Relaxed surfaces of Cd2STe (R3m)

Miller indices refer to the conventional cell with roughly a = 4.4 Å, c = 21.4 Å. A slab's termination, or an adsorbate's site, needn't be the most stable one. Unless it was free, the lattice is the bulk crystal's, which may come from another functional.

A (11-20) slab (14 Cd, 7 S and 7 Te atoms), relaxed in r2SCAN+rVV10:
28
Lattice="7.5607 0 0 2.5202 7.1672 0 0 0 27.4755" pbc="T T F"
Te 5.139 6.04 6.67
S 7.516 2.547 7.391
Cd 0.351 0.124 7.539
Cd 5.29 3.562 7.925
Cd 6.19 7.071 9.062
Te 8.756 5.989 9.282
S 3.698 2.424 9.521
Cd 1.212 3.174 9.485
Te 5.02 5.983 11.423
Cd 10.009 7.079 11.519
S 7.488 2.444 11.622
Cd 4.99 3.148 11.657
S 3.696 2.402 13.738
Cd 1.206 3.14 13.738
Te 8.783 5.958 13.738
Cd 6.209 7.019 13.738
Cd 4.99 3.148 15.818
S 7.488 2.444 15.854
Cd 10.009 7.079 15.956
Te 5.02 5.983 16.052
S 3.698 2.424 17.954
Cd 1.212 3.174 17.991
Te 8.756 5.989 18.193
Cd 6.19 7.071 18.414
Cd 5.29 3.562 19.55
Cd 0.351 0.124 19.936
S 7.516 2.547 20.085
Te 5.139 6.04 20.806

A (01-18) slab (14 Cd, 7 S and 7 Te atoms), relaxed in r2SCAN+rVV10 with the first 12 atoms held:
28
Lattice="4.3652 0 0 0 12.3691 0 0 0 27.8266" pbc="T T F"
Cd 0 12.209 11.571
Te 2.183 4.555 11.678
S 2.183 10.785 11.742
Cd 0 6.241 11.875
Cd 2.183 9.128 13.762
Te 0 1.474 13.868
S 0 7.704 13.933
Cd 2.183 3.16 14.065
Cd 0 6.047 15.952
S 2.183 4.623 16.123
Te 2.183 10.762 16.059
Cd 0 0.079 16.256
Te 2.183 10.775 6.948
S 2.183 4.312 7.396
Cd 0 12.148 7.8
Cd 0 5.412 7.966
Cd 2.183 2.834 9.425
Te 0 7.747 9.498
Cd 2.183 9.518 9.476
S 0 1.47 9.609
S 0 1.716 18.15
Cd 2.183 3.109 18.237
Te 0 7.605 18.354
Cd 2.183 9.371 18.527
Cd 0 12.15 19.762
Cd 0 5.505 20.123
S 2.183 11.097 20.359
Te 2.183 4.045 20.888
